Relaxed structures: Pnnm FeP2(101) on Pm-3m BaSnO3(100)

1 cell of FeP2(101) on 2 of BaSnO3(100), with [010] along [011]; the film is strained by +3.8% and +3.7% in the plane and −1.3% along its normal. The learned potential PET-MAD placed the film on the substrate, for up to three pairs of terminations. DFT then relaxed up to 6 Å on each side of the interface, with the rest of the substrate held and the rest of the film rigid, and the same atoms of each slab alone.

The interface (10 Ba, 20 Fe, 30 O, 40 P and 10 Sn atoms), relaxed in r2SCAN+rVV10:
110
Lattice="4.1233 4.1233 0 -4.1233 4.1233 0 0 0 56" pbc="T T F"
O 2.059 2.06 6.915
O 2.059 6.183 6.915
Ba -4.122 4.122 7.04
Ba 0.001 4.122 7.04
O 0 2.06 8.976
O -2.061 4.122 8.976
O 2.062 4.122 8.976
Sn -2.063 6.183 8.954
O 0 6.183 8.976
Sn 2.061 6.183 8.954
O -2.063 2.062 11.025
O 2.061 2.062 11.025
Ba -0.003 4.12 11.054
Ba 4.121 4.12 11.054
Sn -2.062 2.062 13.088
O 0 2.062 13.088
Sn 2.062 2.062 13.088
O -2.062 4.123 13.088
O 2.062 4.123 13.088
O 0 6.185 13.088
Ba 0 0 15.15
O -2.062 2.062 15.15
O 2.062 2.062 15.15
Ba 0 4.123 15.15
Sn -2.062 2.062 17.212
O 0 2.062 17.212
Sn 2.062 2.062 17.212
O -2.062 4.123 17.212
O 2.062 4.123 17.212
O 0 6.185 17.212
Ba 0 0 19.273
O -2.062 2.062 19.273
O 2.062 2.062 19.273
Ba 0 4.123 19.273
O 2.088 4.124 21.237
O -0.006 6.166 21.242
Sn -2.049 6.197 21.341
Sn 2.049 6.177 21.346
O 0.002 2.07 21.376
O -2.071 4.13 21.378
Ba 0.053 4.109 23.273
Ba -0.002 8.223 23.292
O 1.841 6.037 23.418
O 2.202 2.298 23.45
O -1.871 4.171 24.889
O -0.074 1.908 24.99
Sn 1.875 1.904 25.486
Sn -1.963 2.275 25.492
O 1.403 4.377 25.744
O 0.039 6.961 25.801
P 1.254 4.214 27.37
P -0.031 7.125 27.442
Fe 2.072 2.109 27.949
P -1.057 4.256 27.944
Fe -2.045 2.136 28.146
P -0.024 1.118 28.173
P 2 2.969 29.88
P 0.88 5.899 29.908
Fe -1.139 4.912 30.147
Fe 3.007 4.992 30.224
P -0.161 2.928 30.609
P -3.252 3.983 30.567
P -1.203 6.085 32.129
P 1.87 5.043 32.158
Fe 3.909 4.049 32.557
Fe -0.215 4.05 32.556
P 0.777 1.992 32.953
P -2.284 3.063 32.952
P 2.814 4.078 34.502
P -0.248 5.145 34.501
Fe 0.745 3.089 34.9
Fe 0.746 7.211 34.901
P -1.323 2.102 35.295
P -2.386 5.155 35.297
P 0.713 4.184 36.844
P -0.348 7.24 36.846
Fe 1.706 2.129 37.243
Fe 1.707 6.251 37.244
P -0.363 1.141 37.638
P -1.425 4.194 37.64
P 1.674 3.224 39.187
P 0.612 6.279 39.189
Fe -1.456 5.291 39.586
Fe 2.668 5.29 39.587
P -0.464 3.233 39.983
P -3.525 4.304 39.982
P 1.573 5.319 41.532
P -1.489 6.386 41.531
Fe -0.496 4.33 41.929
Fe 3.629 4.329 41.931
P 0.496 2.272 42.326
P -2.564 3.343 42.325
P 2.534 4.358 43.876
P -0.528 5.426 43.874
Fe 0.465 3.37 44.273
Fe 0.466 7.492 44.274
P -1.604 2.382 44.668
P -2.666 5.435 44.67
P 0.425 4.501 46.206
P -0.664 7.533 46.206
Fe 1.391 2.46 46.582
Fe 1.376 6.571 46.582
P -0.688 1.457 46.955
P -1.74 4.524 46.959
P 1.37 3.56 48.683
P 0.285 6.593 48.687
Fe -1.832 5.58 48.832
Fe 2.39 5.675 48.832
P 0.265 0.611 49.148
P -0.891 3.58 49.149

The strained slab of Pnnm FeP2(101) alone (20 Fe and 40 P atoms), relaxed in r2SCAN+rVV10:
60
Lattice="4.1233 4.1233 0 -4.1233 4.1233 0 0 0 34.56" pbc="T T F"
P 1.071 4.21 6.474
P -0.082 7.181 6.474
Fe 2.038 2.217 6.779
Fe 1.91 6.213 6.779
P -0.097 1.182 6.986
P -1.178 4.224 6.986
P 1.98 3.228 8.695
P 0.899 6.271 8.695
Fe -1.14 1.161 9.061
Fe -1.157 5.267 9.06
P -0.187 3.232 9.461
P -3.229 4.314 9.46
P 1.881 5.314 11.02
P -1.185 6.37 11.018
Fe -0.201 0.205 11.422
Fe -0.202 4.329 11.421
P 0.79 2.271 11.818
P -2.271 3.342 11.817
P 2.828 4.357 13.367
P -0.234 5.424 13.366
Fe -3.363 3.367 13.766
Fe 0.759 3.368 13.765
P -1.31 2.381 14.16
P -2.372 5.434 14.162
P 0.726 4.463 15.709
P -0.335 7.519 15.711
Fe -2.403 2.406 16.109
Fe 1.719 2.408 16.108
P -0.349 1.42 16.503
P -1.412 4.473 16.505
P 1.687 3.503 18.052
P 0.626 6.559 18.054
Fe -1.442 1.446 18.452
Fe -1.443 5.57 18.451
P -0.451 3.512 18.848
P -3.512 4.583 18.847
P 1.587 5.598 20.397
P -1.475 6.665 20.396
Fe -0.481 0.485 20.796
Fe -0.482 4.609 20.795
P 0.51 2.551 21.191
P -2.551 3.622 21.19
P 2.547 4.637 22.741
P -0.515 5.705 22.739
Fe -3.644 3.647 23.139
Fe 0.478 3.649 23.138
P 1.47 1.591 23.535
P -1.59 2.661 23.533
P 3.473 3.689 25.071
P 0.438 4.78 25.071
Fe 1.404 2.739 25.447
Fe 1.39 6.85 25.447
P -0.674 1.736 25.82
P -1.727 4.803 25.824
P 1.383 3.839 27.549
P 0.298 6.872 27.552
Fe -1.72 1.831 27.697
Fe -1.819 5.859 27.698
P 0.279 0.89 28.013
P -0.878 3.859 28.014

The interface (10 Ba, 20 Fe, 30 O, 40 P and 10 Sn atoms), relaxed in r2SCAN+rVV10:
110
Lattice="4.1233 4.1233 0 -4.1233 4.1233 0 0 0 56" pbc="T T F"
O -0.001 2.059 6.661
Sn 2.06 2.06 6.68
O -2.059 4.122 6.661
O 2.064 4.122 6.661
O -0.001 6.182 6.661
Sn 2.06 6.184 6.68
Ba -0.002 4.12 8.652
O -2.062 6.184 8.706
O 2.062 6.184 8.706
Ba -0.002 8.243 8.652
O 0.001 2.061 10.762
O -2.059 4.122 10.763
O 2.064 4.122 10.763
Sn -2.061 6.183 10.768
O 0.001 6.184 10.762
Sn 2.062 6.183 10.768
Ba 0 0 12.823
O -2.062 2.062 12.823
O 2.062 2.062 12.823
Ba 0 4.123 12.823
Sn -2.062 2.062 14.884
O 0 2.062 14.884
Sn 2.062 2.062 14.884
O -2.062 4.123 14.884
O 2.062 4.123 14.884
O 0 6.185 14.884
Ba 0 0 16.946
O -2.062 2.062 16.946
O 2.062 2.062 16.946
Ba 0 4.123 16.946
Sn -2.062 2.062 19.007
O 0 2.062 19.007
Sn 2.062 2.062 19.007
O -2.062 4.123 19.007
O 2.062 4.123 19.007
O 0 6.185 19.007
O -2.061 2.076 21.046
Ba -4.119 4.125 21.043
Ba 0.007 4.128 21.05
O -2.05 6.181 21.131
Sn -2.045 2.07 23.055
O -0.033 2.075 23.192
O -2.07 4.084 23.223
O 2.088 4.178 23.184
Sn -2.056 6.189 23.198
O 0.061 6.171 23.213
O 2.074 2.117 25.165
Ba 0.032 4.136 25.248
Ba -0.007 8.205 25.185
O -1.945 2.094 25.829
P -1.717 2.211 27.498
P -2.766 5.227 27.917
Fe -0.812 4.264 28.187
Fe 3.436 4.354 28.186
P 1.31 3.342 28.358
P 0.213 6.35 28.364
P -0.67 1.192 30.085
P -1.772 4.201 30.096
Fe 0.328 3.239 30.44
Fe 0.319 7.328 30.444
P 1.288 5.313 30.844
P -1.763 6.377 30.86
P -0.777 3.285 32.402
P -3.849 4.34 32.393
Fe 1.261 2.3 32.803
Fe 1.26 6.425 32.802
P 2.252 4.367 33.199
P -0.809 5.438 33.197
P 0.166 2.329 34.748
P -2.896 3.397 34.746
Fe -1.902 5.463 35.146
Fe 2.22 5.464 35.145
P 3.213 3.406 35.542
P 0.152 4.477 35.541
P 1.127 1.369 37.091
P -1.935 2.436 37.09
Fe -0.941 4.502 37.49
Fe 3.181 4.504 37.489
P 1.113 3.516 37.884
P 0.05 6.569 37.886
P -0.974 1.475 39.433
P -2.036 4.531 39.435
Fe 0.02 3.542 39.833
Fe 0.019 7.666 39.832
P 2.073 2.555 40.227
P 1.011 5.608 40.229
P -0.014 0.514 41.776
P -1.075 3.57 41.778
Fe 0.981 2.581 42.176
Fe 0.979 6.705 42.175
P 1.971 4.647 42.572
P -1.089 5.718 42.571
P -0.114 2.61 44.121
P -3.176 3.677 44.119
Fe -2.182 5.743 44.52
Fe 1.94 5.745 44.518
P 2.932 3.687 44.915
P -0.129 4.757 44.914
P 0.811 1.662 46.452
P -2.223 2.752 46.452
Fe -1.272 4.823 46.828
Fe 2.866 4.835 46.828
P 0.787 3.832 47.2
P -0.265 6.898 47.204
P -1.278 1.811 48.929
P -2.363 4.844 48.932
Fe 3.766 3.831 49.078
Fe -0.258 3.927 49.078
P 1.741 2.986 49.394
P 0.584 5.955 49.394
